Relaxed structures: Fm-3m ZrN(100) on Fm-3m RbCl(100)

10 cells of ZrN(100) on 5 of RbCl(100), with [021] along [01-3]; the film is strained by +1.2% and +1.2% in the plane and −0.1% along its normal. The learned potential PET-MAD placed the film on the substrate, for up to three pairs of terminations. DFT then relaxed up to 6 Å on each side of the interface, with the rest of the substrate held and the rest of the film rigid, and the same atoms of each slab alone.

The interface (30 Cl, 60 N, 30 Rb and 60 Zr atoms), relaxed in r2SCAN+rVV10:
180
Lattice="4.634 9.268 0 -9.268 4.634 0 0 0 44.8" pbc="T T F"
Cl -0.005 0.005 6.882
Rb -2.32 2.321 6.885
Cl -4.639 4.639 6.882
Cl -0.005 4.639 6.882
Rb -6.954 6.955 6.885
Rb -2.32 6.955 6.885
Rb 2.314 6.955 6.885
Cl -4.639 9.273 6.882
Cl -0.005 9.273 6.882
Rb -2.32 11.589 6.885
Cl -2.314 2.325 10.132
Rb -9.26 4.642 10.142
Rb -4.626 4.642 10.142
Rb 0.008 4.642 10.142
Cl -6.948 6.958 10.132
Cl -2.314 6.959 10.132
Cl 2.32 6.959 10.132
Rb -4.626 9.276 10.142
Rb 0.008 9.276 10.142
Cl -2.314 11.592 10.132
Cl 0 0 13.427
Rb -2.317 2.317 13.427
Cl -4.634 4.634 13.427
Cl 0 4.634 13.427
Rb -6.951 6.951 13.427
Rb -2.317 6.951 13.427
Rb 2.317 6.951 13.427
Cl -4.634 9.268 13.427
Cl 0 9.268 13.427
Rb -2.317 11.585 13.427
Rb 0 0 16.704
Cl -2.317 2.317 16.704
Rb -4.634 4.634 16.704
Rb 0 4.634 16.704
Cl -6.951 6.951 16.704
Cl -2.317 6.951 16.704
Cl 2.317 6.951 16.704
Rb -4.634 9.268 16.704
Rb 0 9.268 16.704
Cl -2.317 11.585 16.704
Rb -6.952 6.954 19.92
Cl -0.022 9.268 19.945
Rb -2.322 2.277 20.021
Cl -4.605 4.623 19.99
Cl -0.054 4.635 19.998
Rb 2.273 6.945 20.012
Rb -2.344 6.979 20.022
Cl -4.633 9.315 19.991
Rb -2.295 11.6 20.023
Cl -4.643 13.867 19.995
Cl -6.941 6.94 23.062
Rb -4.589 4.63 23.24
Rb -0.085 4.617 23.232
Rb -0.05 9.257 23.202
Rb -4.655 9.35 23.236
Rb -4.635 13.846 23.238
Cl 2.179 7.005 23.34
Cl -2.416 2.181 23.387
Cl -2.331 7.075 23.395
Cl -2.21 11.551 23.436
N -4.369 3.349 26.347
N -0.186 9.348 26.305
N -3.457 9.797 26.35
N -1.088 2.881 26.405
N -7.623 3.816 26.389
N 2.603 5.616 26.408
N -0.633 6.084 26.366
N -3.922 6.556 26.394
N 3.076 8.899 26.361
Zr -1.615 11.227 26.441
Zr -2.937 1.507 26.459
N -7.145 7.035 26.453
Zr 1.241 7.47 26.48
Zr -2.062 7.918 26.461
Zr 0.288 1.027 26.591
Zr 0.752 4.239 26.599
Zr -2.501 4.719 26.56
Zr -5.77 5.202 26.578
Zr -5.308 8.406 26.586
Zr -4.832 11.666 26.558
N 1.654 10.739 28.65
N -1.577 11.195 28.644
N 0.27 1.005 28.708
Zr -1.137 2.864 28.722
Zr -4.372 3.3 28.692
N 0.734 4.258 28.713
N -2.508 4.715 28.692
N -5.747 5.173 28.701
Zr 2.596 5.66 28.724
Zr -0.646 6.135 28.703
Zr -3.879 6.568 28.718
Zr -7.139 7.03 28.748
N 1.197 7.507 28.657
N -2.034 7.965 28.651
N -5.28 8.426 28.706
Zr 3.03 8.897 28.701
Zr -0.191 9.356 28.656
Zr -3.404 9.805 28.693
N -4.821 11.667 28.691
Zr -2.968 13.035 28.715
Zr 0.274 1.009 30.966
N -1.116 2.863 30.966
N -4.36 3.326 30.966
Zr 0.738 4.253 30.966
Zr -2.506 4.716 30.966
Zr -5.75 5.18 30.966
N 2.591 5.643 30.966
N -0.652 6.106 30.966
N -3.896 6.57 30.966
N -7.14 7.033 30.966
Zr 1.201 7.497 30.966
Zr -2.043 7.96 30.966
Zr -5.286 8.424 30.966
N 3.055 8.887 30.966
N -0.189 9.35 30.966
N -3.433 9.814 30.966
Zr 1.665 10.741 30.966
Zr -1.579 11.204 30.966
Zr -4.823 11.667 30.966
N -2.969 13.057 30.966
N 0.274 1.009 33.252
Zr -1.116 2.863 33.252
Zr -4.36 3.326 33.252
N 0.738 4.253 33.252
N -2.506 4.716 33.252
N -5.75 5.18 33.252
Zr 2.591 5.643 33.252
Zr -0.652 6.106 33.252
Zr -3.896 6.57 33.252
Zr -7.14 7.033 33.252
N 1.201 7.497 33.252
N -2.043 7.96 33.252
N -5.286 8.424 33.252
Zr 3.055 8.887 33.252
Zr -0.189 9.35 33.252
Zr -3.433 9.814 33.252
N 1.665 10.741 33.252
N -1.579 11.204 33.252
N -4.823 11.667 33.252
Zr -2.969 13.057 33.252
Zr 0.274 1.008 35.521
Zr 0.737 4.252 35.521
Zr -2.506 4.716 35.521
Zr -5.75 5.179 35.521
Zr 1.201 7.496 35.521
Zr -2.043 7.959 35.521
Zr -5.287 8.423 35.521
Zr 1.664 10.74 35.521
Zr -1.58 11.203 35.521
Zr -4.823 11.667 35.521
N -1.114 2.862 35.555
N -4.357 3.325 35.555
N 2.593 5.642 35.555
N -0.65 6.106 35.555
N -3.894 6.569 35.555
N -7.138 7.032 35.555
N 3.057 8.886 35.555
N -0.187 9.349 35.555
N -3.431 9.813 35.555
N -2.967 13.056 35.555
Zr -1.115 2.863 37.697
Zr -4.358 3.326 37.697
Zr 2.593 5.644 37.697
Zr -0.651 6.107 37.697
Zr -3.895 6.57 37.697
Zr -7.139 7.034 37.697
Zr 3.056 8.887 37.697
Zr -0.188 9.351 37.697
Zr -3.432 9.814 37.697
Zr -2.968 13.058 37.697
N 0.279 1.009 37.887
N 0.742 4.253 37.887
N -2.502 4.717 37.887
N -5.745 5.18 37.887
N 1.206 7.497 37.887
N -2.038 7.96 37.887
N -5.282 8.424 37.887
N 1.669 10.741 37.887
N -1.575 11.204 37.887
N -4.819 11.668 37.887

The strained slab of Fm-3m ZrN(100) alone (60 N and 60 Zr atoms), relaxed in r2SCAN+rVV10:
120
Lattice="4.634 9.268 0 -9.268 4.634 0 0 0 25.6" pbc="T T F"
N -1.121 2.866 7.066
N -4.365 3.329 7.066
N 2.586 5.646 7.066
N -0.658 6.109 7.066
N -3.902 6.573 7.066
N -7.146 7.036 7.066
N 3.049 8.89 7.066
N -0.194 9.353 7.066
N -3.438 9.816 7.066
N -2.975 13.06 7.066
Zr 0.268 1.012 7.231
Zr 0.732 4.256 7.231
Zr -2.512 4.719 7.231
Zr -5.756 5.183 7.231
Zr 1.195 7.5 7.231
Zr -2.049 7.963 7.231
Zr -5.293 8.427 7.231
Zr 1.658 10.743 7.231
Zr -1.585 11.207 7.231
Zr -4.829 11.67 7.231
N 0.268 1.012 9.372
Zr -1.122 2.866 9.406
Zr -4.365 3.33 9.406
N 0.732 4.256 9.372
N -2.512 4.719 9.372
N -5.756 5.183 9.372
Zr 2.585 5.646 9.406
Zr -0.659 6.11 9.406
Zr -3.902 6.573 9.406
Zr -7.146 7.037 9.406
N 1.195 7.5 9.372
N -2.049 7.963 9.372
N -5.292 8.427 9.372
Zr 3.049 8.89 9.406
Zr -0.195 9.353 9.406
Zr -3.439 9.817 9.406
N 1.659 10.744 9.372
N -1.585 11.207 9.372
N -4.829 11.671 9.372
Zr -2.976 13.061 9.406
Zr 0.268 1.012 11.657
N -1.122 2.866 11.657
N -4.366 3.329 11.657
Zr 0.732 4.256 11.657
Zr -2.512 4.72 11.657
Zr -5.756 5.183 11.657
N 2.585 5.646 11.657
N -0.658 6.11 11.657
N -3.902 6.573 11.657
N -7.146 7.036 11.657
Zr 1.195 7.5 11.657
Zr -2.049 7.963 11.657
Zr -5.292 8.427 11.657
N 3.049 8.89 11.657
N -0.195 9.354 11.657
N -3.439 9.817 11.657
Zr 1.659 10.744 11.657
Zr -1.585 11.207 11.657
Zr -4.829 11.671 11.657
N -2.975 13.061 11.657
N 0.268 1.012 13.944
Zr -1.122 2.866 13.944
Zr -4.366 3.329 13.944
N 0.732 4.256 13.944
N -2.512 4.72 13.944
N -5.756 5.183 13.944
Zr 2.585 5.646 13.944
Zr -0.658 6.11 13.944
Zr -3.902 6.573 13.944
Zr -7.146 7.036 13.944
N 1.195 7.5 13.944
N -2.049 7.963 13.944
N -5.292 8.427 13.944
Zr 3.049 8.89 13.944
Zr -0.195 9.354 13.944
Zr -3.439 9.817 13.944
N 1.659 10.744 13.944
N -1.585 11.207 13.944
N -4.829 11.671 13.944
Zr -2.975 13.061 13.944
Zr 0.268 1.012 16.212
N -1.12 2.865 16.246
N -4.364 3.328 16.246
Zr 0.731 4.255 16.212
Zr -2.512 4.719 16.212
Zr -5.756 5.182 16.212
N 2.587 5.645 16.246
N -0.656 6.109 16.246
N -3.9 6.572 16.246
N -7.144 7.035 16.246
Zr 1.195 7.499 16.212
Zr -2.049 7.963 16.212
Zr -5.293 8.426 16.212
N 3.051 8.889 16.246
N -0.193 9.352 16.246
N -3.437 9.816 16.246
Zr 1.658 10.743 16.212
Zr -1.585 11.206 16.212
Zr -4.829 11.67 16.212
N -2.973 13.06 16.246
Zr -1.121 2.866 18.388
Zr -4.364 3.33 18.388
Zr 2.587 5.647 18.388
Zr -0.657 6.11 18.388
Zr -3.901 6.574 18.388
Zr -7.145 7.037 18.388
Zr 3.05 8.89 18.388
Zr -0.194 9.354 18.388
Zr -3.438 9.817 18.388
Zr -2.974 13.061 18.388
N 0.273 1.013 18.578
N 0.736 4.256 18.578
N -2.508 4.72 18.578
N -5.751 5.183 18.578
N 1.2 7.5 18.578
N -2.044 7.964 18.578
N -5.288 8.427 18.578
N 1.663 10.744 18.578
N -1.581 11.207 18.578
N -4.825 11.671 18.578
